Relaxed surfaces of Y7In3N2 (Cmmm)

Miller indices refer to the conventional cell with roughly a = 4.9 Å, b = 24.4 Å, c = 4.8 Å. A slab's termination, or an adsorbate's site, needn't be the most stable one. Unless it was free, the lattice is the bulk crystal's, which may come from another functional.

A (001) slab (9 In, 6 N and 21 Y atoms), relaxed in r2SCAN with the first 12 atoms held:
36
Lattice="4.8401 0 0 2.42 12.1862 0 0 0 27.1031" pbc="T T F"
In 2.42 0 12.371
Y 4.84 2.361 12.371
In 2.42 4.716 12.371
In 4.84 7.471 12.371
Y 2.42 9.825 12.371
Y 0 0 14.732
N 4.84 2.412 14.732
Y 2.42 2.485 14.732
Y 4.84 4.854 14.732
Y 2.42 7.332 14.732
Y 4.84 9.701 14.732
N 2.42 9.774 14.732
Y 4.84 2.421 7.61
Y 2.42 9.765 7.61
In 2.42 0 7.785
In 2.42 4.999 7.964
In 4.84 7.187 7.964
Y 0 0 9.937
N 4.84 2.44 9.903
N 2.42 9.746 9.903
Y 2.42 2.466 9.953
Y 4.84 9.72 9.953
Y 4.84 4.843 10.187
Y 2.42 7.343 10.187
Y 4.84 2.253 17.092
In 2.42 4.641 17.089
In 4.84 7.545 17.089
Y 2.42 9.934 17.092
In 2.42 0 17.167
Y 4.84 4.766 19.212
Y 2.42 7.42 19.212
N 4.84 2.42 19.437
N 2.42 9.767 19.437
Y 2.42 2.399 19.565
Y 4.84 9.787 19.565
Y 0 0 19.668

A (131) slab (24 In, 16 N and 56 Y atoms), relaxed in r2SCAN:
96
Lattice="6.7614 0 0 3.1286 26.3972 0 0 0 27.7817" pbc="T T F"
Y 0.185 0.412 7.548
In 6.64 26.299 7.823
Y 4.986 23.573 8.221
Y 8.248 23.557 8.218
Y 6.599 10.345 8.284
Y 3.391 10.396 8.331
N 6.917 2.213 8.768
Y 4.924 7.437 8.843
In 1.604 7.678 8.903
Y 6.529 20.672 8.961
In 3.24 20.764 9.021
N 8.428 15.673 9.053
Y 6.846 4.375 9.32
Y 8.369 17.697 9.548
In 3.641 4.577 9.708
In 5.109 17.881 9.684
N 5.031 9.693 9.831
Y 6.736 14.625 9.788
Y 3.357 14.725 9.921
N 6.636 22.89 9.863
Y 5.162 1.564 10.087
Y 1.86 1.674 10.177
In 1.663 11.86 10.693
In 3.266 25.098 10.739
Y 6.656 25.108 10.802
Y 5.083 11.858 10.876
Y 6.715 8.944 11.376
Y 3.338 9.043 11.395
Y 8.305 22.215 11.437
Y 4.926 22.296 11.444
N 5.088 14.106 11.624
N 3.548 0.945 11.753
Y 1.681 6.095 12.006
In 5.054 6.234 12.012
Y 3.246 19.341 12.108
In 6.618 19.472 12.099
Y 5.07 16.351 12.522
In 6.911 3.07 12.591
In 8.497 16.268 12.585
Y 3.514 3.189 12.659
N 1.691 8.351 12.951
N 3.271 21.592 13.022
Y 3.427 13.459 13.181
Y 6.849 13.577 13.176
Y 1.879 0.25 13.26
Y 5.28 0.358 13.277
Y 1.717 10.597 13.847
In 5.102 10.586 13.874
Y 3.312 23.807 13.935
In 6.689 23.817 13.908
Y 3.382 7.649 14.505
Y 6.783 7.757 14.521
Y 4.942 20.827 14.606
Y 8.363 20.945 14.601
N 1.758 12.812 14.76
N 3.338 26.053 14.831
Y 5.148 4.817 15.123
In 1.751 4.936 15.191
In 3.294 18.135 15.196
Y 6.721 18.053 15.26
In 5.173 14.932 15.683
Y 8.544 15.063 15.674
In 3.608 1.772 15.769
Y 6.981 1.912 15.775
N 5.114 7.061 16.029
N 6.703 20.297 16.158
Y 6.864 12.108 16.338
Y 3.485 12.188 16.345
Y 8.453 25.361 16.387
Y 5.075 25.46 16.405
Y 6.707 22.545 16.906
In 1.763 9.305 17.043
Y 5.134 9.296 16.98
In 3.366 22.543 17.089
Y 6.802 6.332 17.605
Y 3.5 6.442 17.695
N 5.154 11.513 17.918
Y 8.434 19.678 17.86
Y 5.054 19.778 17.994
N 6.76 24.711 17.951
In 5.021 3.429 18.074
In 6.682 16.523 18.098
Y 3.421 16.706 18.234
Y 1.816 3.632 18.461
N 3.362 18.73 18.729
In 1.789 13.64 18.761
Y 5.261 13.731 18.82
In 0.297 0.329 18.879
Y 3.738 0.57 18.939
N 1.745 5.794 19.013
Y 8.4 24.007 19.45
Y 5.192 24.058 19.498
Y 3.542 10.847 19.563
Y 6.804 10.831 19.56
In 5.151 8.104 19.959
Y 1.715 7.595 20.233

A (111) slab (12 In, 8 N and 28 Y atoms), relaxed in r2SCAN:
48
Lattice="6.7614 0 0 -1.7324 12.3028 0 0 0 29.3731" pbc="T T F"
Y 3.344 9.625 7.723
Y 0.117 9.672 7.731
Y 1.684 7.018 9.03
In 5.119 7.208 9.01
N 1.783 9.472 9.351
Y 1.876 12.077 9.478
In -1.602 11.702 9.625
N 3.557 1.984 10.192
Y 3.543 4.183 10.172
In 0.295 4.53 10.483
Y 3.447 9.242 11.037
Y 0.11 9.312 11.041
Y 1.782 1.638 11.525
Y 5.237 1.743 11.663
In 1.78 6.682 12.342
Y 5.148 6.577 12.358
N 5.183 8.968 12.706
Y -1.55 11.373 13.047
In 1.824 11.392 12.992
N 0.206 1.46 13.341
In 3.58 3.75 13.645
Y 0.179 3.879 13.682
Y 0.104 8.676 14.407
Y 3.499 8.79 14.36
Y 5.331 1.191 15.013
Y 1.965 1.306 14.966
Y 1.889 6.103 15.692
In 5.25 6.232 15.728
N 1.862 8.522 16.032
Y 1.886 10.912 16.326
In -1.488 10.893 16.381
N 3.647 1.014 16.667
In 0.289 3.3 17.031
Y 3.682 3.405 17.015
Y 3.593 8.239 17.71
Y 0.286 8.344 17.848
Y 1.959 0.67 18.332
Y 5.383 0.74 18.336
In 1.774 5.452 18.891
Y 5.287 5.799 19.201
N 5.273 7.998 19.181
In 1.938 10.582 19.748
Y 5.222 10.208 19.895
N 0.285 0.509 20.022
Y 0.384 2.964 20.343
In 3.711 2.774 20.363
Y 1.951 0.31 21.642
Y 5.486 0.357 21.651

A (331) slab (21 In, 14 N and 49 Y atoms), relaxed in r2SCAN:
84
Lattice="12.4242 0 0 0.9428 14.9381 0 0 0 26.675" pbc="T T F"
Y 9.303 1.123 7.651
Y 6.828 3.394 8.135
N 9.216 3.131 8.415
In 4.431 5.453 8.647
Y 2.161 8.092 8.744
Y 11.822 2.785 8.843
Y 9.411 5.414 8.927
In 12.152 10.337 9.094
Y 9.761 12.73 9.088
In 6.635 0.313 9.246
Y 6.761 7.67 9.395
Y 3.651 2.432 9.499
N 1.497 2.831 9.565
N 9.087 7.483 9.901
In 4.371 10.022 10.018
Y 1.511 5.032 10.113
Y 2.058 12.479 10.095
In 11.994 14.907 10.328
Y 11.58 7.431 10.364
Y 9.245 9.761 10.408
Y 6.716 12.289 10.638
Y 8.794 2.47 10.662
N 1.525 7.278 10.848
In 6.436 4.742 10.94
N 9.174 12.064 11.223
Y 3.878 7.126 11.371
In 4.272 14.548 11.478
Y 1.077 1.96 11.628
Y 1.45 9.521 11.631
Y 11.524 11.909 11.824
In 11.097 4.454 11.864
Y 9.165 14.323 12.025
Y 8.632 6.798 12.079
Y 5.781 1.766 12.259
In 6.417 9.258 12.279
N 1.495 11.793 12.289
N 8.186 1.626 12.801
Y 3.852 11.64 12.777
In 3.23 4.112 12.917
Y 1.402 14.009 13.034
Y 1.037 6.532 13.193
Y 10.539 1.459 13.338
In 11.01 8.928 13.338
Y 8.559 11.324 13.482
Y 8.194 3.847 13.641
In 6.366 13.744 13.758
N 0.467 1.292 13.874
Y 5.744 6.216 13.898
Y 2.872 1.152 14.416
N 8.101 6.064 14.386
In 3.178 8.598 14.396
Y 0.431 3.533 14.65
Y 0.963 11.058 14.596
In 10.923 13.402 14.811
Y 10.496 5.948 14.851
Y 7.576 0.958 15.047
Y 8.146 8.335 15.044
In 5.324 3.308 15.197
Y 5.718 10.73 15.304
N 0.422 5.792 15.452
In 3.16 13.114 15.735
N 8.07 10.578 15.827
Y 12.284 0.448 16.013
Y 2.88 5.567 16.037
In 10.026 2.949 16.347
Y 12.775 8.095 16.267
Y 10.44 10.425 16.312
Y 7.538 5.377 16.58
Y 8.085 12.824 16.562
In 5.225 7.834 16.657
N 12.933 10.374 16.774
N 7.156 0.087 17.11
Y 5.002 0.486 17.177
Y 2.835 10.186 17.28
In 2.018 2.605 17.429
Y 12.259 5.127 17.587
In 9.869 7.519 17.581
Y 12.609 12.442 17.748
Y 9.256 0.133 17.832
Y 7.435 9.764 17.931
In 5.164 12.403 18.028
N 12.804 14.725 18.26
Y 2.768 14.462 18.54
Y 11.775 1.796 19.024

A (151) slab (12 In, 8 N and 28 Y atoms), relaxed in r2SCAN:
48
Lattice="6.7614 0 0 -1.9004 14.8287 0 0 0 26.438" pbc="T T F"
N 0.15 2.193 8.191
Y 5.24 1.024 8.778
Y 1.833 1.106 8.911
Y -0.111 9.886 8.95
Y 1.625 13.002 8.896
Y 3.398 9.968 8.985
Y 0.074 4.067 9.068
Y 4.902 6.995 9.108
In 5.042 12.868 9.069
In 1.645 7.109 9.211
In 3.575 4.105 9.302
N 3.57 0.007 10.383
N 5.039 9.017 10.461
In 1.678 10.969 11.742
Y 0.014 13.88 11.731
Y 3.403 13.963 11.739
In 0.193 1.954 11.762
Y 3.533 2.021 11.76
Y 5.087 10.976 11.801
Y 1.682 5.059 11.943
Y -0.06 7.996 11.86
Y 3.332 8.106 11.896
In 5.036 5.207 11.95
N 5.087 12.955 13.171
N 1.674 7.074 13.267
Y 0.218 0.141 14.495
Y 3.429 11.923 14.542
In 1.725 14.823 14.488
Y 1.674 9.053 14.637
Y 0.06 12.033 14.578
In 1.708 3.247 14.676
Y 5.129 3.18 14.678
Y -0.014 6.149 14.707
Y 3.358 6.066 14.699
In 5.083 9.06 14.696
N 1.722 11.012 15.977
N 5.092 5.193 16.056
In 5.087 1.095 17.136
In -1.645 12.921 17.227
Y 1.86 13.034 17.33
Y 1.826 1.134 17.37
In 1.72 7.161 17.369
Y 0.067 4.095 17.527
Y 5.136 7.027 17.542
Y 0.111 10.144 17.488
Y 3.363 10.062 17.453
Y 3.422 4.177 17.66
N 1.75 3.008 18.247

A (121) slab (21 In, 14 N and 49 Y atoms), relaxed in r2SCAN with the first 32 atoms held:
84
Lattice="6.7614 0 0 -0.1681 25.2924 0 0 0 26.3675" pbc="T T F"
Y 1.732 6.613 11.238
In 5.113 6.747 11.275
Y 3.381 14.018 11.538
N 3.465 1.421 11.551
Y 0 14.138 11.571
N 1.732 8.967 11.89
Y 5.029 21.543 11.871
Y 1.648 21.662 11.904
In 0.084 3.641 12.167
Y 3.465 3.775 12.204
Y 1.732 11.291 12.535
In 5.113 11.291 12.535
Y 0 18.808 12.866
In 3.381 18.942 12.903
Y 1.816 0.92 13.166
Y 5.197 1.04 13.199
N 1.732 13.616 13.18
Y 3.465 8.445 13.499
Y 0.084 8.565 13.532
N 0 21.161 13.519
In 5.113 15.836 13.795
Y 1.732 15.969 13.832
Y 0 23.486 14.163
In 3.381 23.486 14.163
Y 5.197 5.71 14.494
In 1.816 5.844 14.532
N 0.168 0.518 14.808
Y 0.084 13.115 14.794
Y 3.465 13.234 14.828
N 5.197 8.064 15.147
Y 1.732 20.64 15.128
Y 5.113 20.759 15.161
Y 0.126 0.398 7.482
In 3.277 25.193 7.809
Y 4.989 7.763 7.906
In 1.692 7.331 8.12
Y 6.61 15.076 8.34
Y 3.384 15.031 8.397
N 0.084 2.334 8.468
Y 4.89 22.521 8.53
Y 1.636 22.515 8.565
Y 0.008 4.583 8.78
N 5.088 9.763 8.781
Y 5.103 12.074 9.02
In 3.58 4.96 9.078
In 1.671 12.388 9.289
Y 3.208 19.668 9.594
In -0.108 19.84 9.665
Y 5.078 1.87 9.834
Y 1.774 1.954 9.932
N 5.058 14.586 9.908
Y 0.029 9.393 10.205
Y 3.324 9.495 10.174
N 3.312 22.048 10.24
In 1.673 16.756 10.511
Y 4.986 16.914 10.727
In -0.078 24.368 10.851
Y 3.321 24.379 10.911
In 3.588 2.752 15.419
Y 0.229 2.866 15.367
Y 5.164 10.38 15.664
In 1.815 10.415 15.827
Y 3.505 17.86 15.979
In 0.051 18.016 16.192
N 5.186 12.674 16.442
Y 1.885 0.087 16.492
Y 5.179 25.279 16.513
N 3.435 20.184 16.79
Y 0.148 7.604 16.913
Y 3.513 7.765 17.009
In 1.858 14.791 17.102
Y 5.285 15.077 17.168
In 0.064 22.38 17.409
In 5.18 4.45 17.612
Y 3.398 22.69 17.678
Y 1.955 4.737 17.77
N 1.85 6.827 17.921
N 3.419 24.988 17.915
Y 0.08 12.174 17.997
Y 3.629 12.206 18.045
Y 5.114 19.738 18.3
Y 1.887 19.697 18.364
In 0.227 2.067 18.54
Y 3.707 1.663 18.83

A (131) slab (12 In, 8 N and 28 Y atoms), relaxed in r2SCAN with the first 19 atoms held:
48
Lattice="6.7614 0 0 1.5643 13.1986 0 0 0 27.1759" pbc="T T F"
Y 6.761 8.957 11.376
Y 3.381 9.071 11.424
N 3.465 0.929 11.697
Y 1.732 6.12 12.026
In 5.113 6.248 12.08
In 6.845 3.056 12.582
Y 3.465 3.184 12.635
N 1.732 8.375 12.964
Y 1.816 0.233 13.237
Y 5.197 0.347 13.285
Y 1.732 10.602 13.891
In 5.113 10.602 13.891
Y 3.465 7.659 14.497
Y 6.845 7.773 14.544
N 1.732 12.83 14.817
Y 5.197 4.822 15.147
In 1.816 4.95 15.2
In 3.549 1.758 15.702
Y 6.929 1.886 15.755
Y 0.141 0.409 7.527
In 5.035 13.076 7.795
Y 3.4 10.336 8.204
Y 6.655 10.341 8.18
N 6.868 2.205 8.754
Y 4.974 7.421 8.923
In 1.667 7.516 8.96
Y 6.818 4.366 9.362
In 3.616 4.61 9.719
N 5.068 9.659 9.83
Y 5.112 1.551 10.066
Y 1.808 1.645 10.153
In 1.669 11.877 10.712
Y 5.068 11.883 10.779
N 5.169 7.092 16.079
Y 6.867 12.122 16.36
Y 3.492 12.236 16.371
Y 5.139 9.315 16.872
In 1.803 9.323 17.045
Y 6.85 6.447 17.794
Y 3.47 6.54 17.891
N 5.174 11.484 17.919
In 5.057 3.38 18.07
Y 1.821 3.489 18.294
N 1.784 5.525 18.693
In 0.261 0.279 18.845
Y 3.74 0.523 18.903
Y 6.815 10.761 19.425
Y 3.606 10.817 19.46

A (101) slab (21 In, 14 N and 49 Y atoms), relaxed in r2SCAN:
84
Lattice="6.7614 0 0 0 24.3724 0 0 0 28.8186" pbc="T T F"
Y 3.42 9.93 7.655
Y 6.648 9.96 7.658
In 1.655 7.662 9.182
Y 4.911 12.584 9.151
Y 5.077 7.43 9.257
N 4.991 9.949 9.266
In 1.621 12.208 9.306
Y 5.084 17.035 9.311
Y 1.729 21.558 9.494
Y 4.954 21.74 9.514
N 4.984 14.882 9.596
In 1.601 17.404 9.702
Y 3.186 0.045 10.736
Y 3.235 4.57 10.755
In 6.443 5.049 10.973
Y 3.326 9.894 10.975
Y 6.663 9.971 10.966
Y 6.752 14.67 10.973
In 6.661 24.062 10.99
N 3.219 2.364 11.073
Y 3.29 14.818 11.092
N 3.277 21.791 11.119
In 6.659 19.511 11.233
Y 3.428 19.37 11.476
Y 4.98 2.255 12.472
In 4.986 7.493 12.526
Y 1.539 2.353 12.562
Y 1.61 7.385 12.56
N 1.576 9.821 12.651
Y 1.579 12.254 12.71
In 4.949 12.264 12.685
N 1.552 14.654 12.803
Y 4.933 22.039 12.84
In 4.959 16.91 12.927
Y 1.602 21.886 12.882
Y 1.525 17.061 12.983
In 3.237 4.659 14.13
Y 6.613 4.804 14.177
N 6.584 2.412 14.283
Y 3.239 9.834 14.322
In 3.213 0 14.409
Y 6.593 0 14.409
Y 6.642 9.766 14.366
Y 3.186 14.538 14.497
Y 6.544 14.606 14.452
N 6.603 21.96 14.535
Y 6.574 19.569 14.641
In 3.188 19.714 14.689
Y 4.901 7.312 15.835
Y 4.824 2.486 15.937
In 1.467 7.463 15.892
Y 1.493 2.333 15.979
N 4.873 9.718 16.015
In 1.476 12.108 16.134
Y 4.846 12.118 16.109
N 4.849 14.552 16.168
In 1.439 16.88 16.292
Y 4.815 16.988 16.258
Y 4.887 22.02 16.257
Y 1.445 22.118 16.347
Y 2.998 5.002 17.343
In 6.528 4.861 17.585
N 3.149 2.582 17.699
Y 3.135 9.554 17.727
N 3.206 22.009 17.746
In 6.526 0.311 17.828
Y 6.435 9.702 17.846
Y 3.099 14.479 17.843
In 6.744 19.324 17.845
Y 6.524 14.402 17.853
Y 3.19 19.802 18.064
Y 3.24 24.328 18.082
In 4.825 6.968 19.117
N 1.441 9.491 19.222
Y 1.471 2.632 19.305
Y 4.696 2.814 19.325
Y 1.342 7.338 19.508
In 4.805 12.164 19.513
N 1.434 14.424 19.553
In 4.77 16.711 19.636
Y 1.348 16.943 19.561
Y 1.514 11.789 19.668
Y 3.005 14.442 21.163
Y 6.539 14.412 21.161

A (241) slab (18 In, 12 N and 42 Y atoms), relaxed in r2SCAN with the first 26 atoms held:
72
Lattice="10.6107 0 0 3.0975 12.925 0 0 0 27.2546" pbc="T T F"
Y 4.309 1.15 11.483
Y 5.305 11.49 11.711
Y 3.205 8.905 11.939
Y 11.715 6.195 12.124
In 9.614 3.37 12.267
N 2.208 0.839 12.515
Y 7.513 0.908 12.539
In 8.51 11.131 12.726
Y 6.409 8.429 12.913
N 11.715 8.498 12.938
In 4.309 5.967 13.185
Y 2.208 3.142 13.329
Y 0.107 0.432 13.513
Y 11.715 10.772 13.741
Y 9.614 8.187 13.97
Y 7.513 5.477 14.154
In 5.412 2.652 14.298
N 8.617 0.121 14.545
Y 3.312 0.19 14.57
In 4.309 10.413 14.757
Y 2.208 7.711 14.944
N 7.513 7.78 14.968
In 10.718 5.249 15.216
Y 8.617 2.424 15.359
Y 9.614 12.639 15.544
Y 7.513 10.054 15.772
Y 0.356 0.381 7.626
Y 11.555 10.439 7.901
Y 9.54 7.647 8.258
N 10.64 2.262 8.647
Y 5.202 2.511 8.626
In 7.65 5.069 8.623
Y 4.269 9.961 8.795
In 6.337 12.643 8.771
N 9.626 9.905 8.902
Y 10.761 4.456 9.118
In 2.071 7.531 9.078
Y 8.5 1.937 9.374
Y 9.445 12.269 9.607
Y 7.414 9.671 9.79
Y 5.224 6.906 10.002
N 6.379 1.634 10.413
Y 1.173 1.663 10.544
In 3.312 4.23 10.522
In 12.721 11.884 10.625
N 5.309 9.241 10.841
Y 10.598 9.258 10.96
In 8.526 6.686 11.157
Y 6.427 3.877 11.368
Y 5.406 7.455 15.947
Y 3.243 4.76 16.162
In 1.203 1.932 16.335
Y 12.835 12.32 16.514
N 7.516 12.299 16.65
In 10.744 9.691 16.789
In 6.393 4.396 16.942
N 3.335 6.996 17.059
Y 8.522 7.08 17.159
Y 4.519 1.708 17.494
Y 5.405 11.877 17.679
Y 3.369 9.283 17.792
Y 9.567 4.013 18.256
Y 11.745 6.762 18.285
In 7.633 0.979 18.447
N 9.767 6.046 18.56
In 6.366 8.992 18.617
Y 8.541 11.513 18.599
N 3.202 11.656 18.574
In 2.091 3.526 18.889
Y 4.497 6.19 18.856
Y 10.812 0.947 19.272
Y 11.982 11.03 19.539
